Relaxed crystal structures

PdSb (P63/mmc), relaxed in PBE:
{"group": "P6_3/mmc", "cell": {"a": 4.144, "c": 5.686}, "sites": [["Pd", "2a", 0, 0, 0], ["Sb", "2c", "1/3", "2/3", 0.25]]}

Pt3Sb (I4/mmm), relaxed in PBE:
{"group": "I4/mmm", "cell": {"a": 3.987, "c": 17.344}, "sites": [["Pt", "4c", 0, 0.5, 0], ["Pt", "4d", 0, 0.5, 0.25], ["Pt", "4e", 0, 0, 0.3863], ["Sb", "4e", 0, 0, 0.1355]]}

LuPt2Sb (P63/mmc), relaxed in PBE:
{"group": "P6_3/mmc", "cell": {"a": 4.555, "c": 9}, "sites": [["Lu", "2c", "1/3", "2/3", 0.25], ["Sb", "2a", 0, 0, 0], ["Pt", "4f", "1/3", "2/3", 0.5926]]}

TaIrSb (Pnma), relaxed in PBE:
{"group": "Pnma", "cell": {"a": 5.736, "b": 4.645, "c": 8.01}, "sites": [["Ta", "4c", 0.0152, 0.25, 0.7482], ["Ir", "4c", 0.24, 0.25, 0.0832], ["Sb", "4c", 0.7441, 0.25, 0.0832]]}

Hf2Os3Sb2 (R3m), relaxed in PBE:
{"group": "R3m", "cell": {"a": 4.533, "c": 22.172}, "sites": [["Hf", "3a", 0, 0, 0], ["Hf", "3a", 0, 0, 0.5078], ["Sb", "3a", 0, 0, 0.2503], ["Sb", "3a", 0, 0, 0.7603], ["Os", "3a", 0, 0, 0.1265], ["Os", "3a", 0, 0, 0.6317], ["Os", "3a", 0, 0, 0.3806]]}

YbPt2Sb (P63/mmc), relaxed in PBE:
{"group": "P6_3/mmc", "cell": {"a": 4.57, "c": 9.138}, "sites": [["Yb", "2c", "1/3", "2/3", 0.25], ["Sb", "2a", 0, 0, 0], ["Pt", "4f", "1/3", "2/3", 0.589]]}

Hf5OsSb2 (I4/mcm), relaxed in PBE:
{"group": "I4/mcm", "cell": {"a": 10.956, "c": 5.717}, "sites": [["Hf", "4b", 0, 0.5, 0.25], ["Hf", "16k", 0.071, 0.2063, 0], ["Os", "4a", 0, 0, 0.25], ["Sb", "8h", 0.1641, 0.6641, 0]]}

Hf4WOsSb2 (I4/mcm), no spin, relaxed in PBE:
{"group": "I4/mcm", "cell": {"a": 10.858, "c": 5.522}, "sites": [["W", "4b", 0, 0.5, 0.25], ["Hf", "16k", 0.0754, 0.2088, 0], ["Os", "4a", 0, 0, 0.25], ["Sb", "8h", 0.1582, 0.6582, 0]]}

Pt5GaSb2 (Pbam), no spin, relaxed in PBE:
{"group": "Pbam", "cell": {"a": 5.198, "b": 13.961, "c": 4.02}, "sites": [["Ga", "2a", 0, 0, 0], ["Sb", "4h", 0.3453, 0.1658, 0.5], ["Pt", "2c", 0, 0.5, 0], ["Pt", "4g", 0.0048, 0.2019, 0], ["Pt", "4h", 0.2983, 0.4192, 0.5]]}

Hf4Os3Ir2Sb4 (P-43m), relaxed in PBE:
{"group": "P-43m", "cell": {"a": 6.388}, "sites": [["Ir", "1a", 0, 0, 0], ["Ir", "1b", 0.5, 0.5, 0.5], ["Os", "3c", 0, 0.5, 0.5], ["Hf", "4e", 0.2461, 0.2461, 0.2461], ["Sb", "4e", 0.7583, 0.7583, 0.7583]]}

Hf4Os3Ir2Sb4 (P-42m), no spin, relaxed in PBE:
{"group": "P-42m", "cell": {"a": 6.39, "c": 6.375}, "sites": [["Ir", "1a", 0, 0, 0], ["Os", "1b", 0.5, 0.5, 0.5], ["Ir", "1d", 0.5, 0.5, 0], ["Os", "2f", 0.5, 0, 0.5], ["Hf", "4n", 0.2474, 0.2474, 0.2457], ["Sb", "4n", 0.7589, 0.7589, 0.7526]]}

Yb4Ir7Sb6 (Im-3m), relaxed in PBE:
{"group": "Im-3m", "cell": {"a": 8.773}, "sites": [["Yb", "8c", 0.25, 0.25, 0.25], ["Ir", "2a", 0, 0, 0], ["Ir", "12d", 0.25, 0, 0.5], ["Sb", "12e", 0.3164, 0, 0]]}
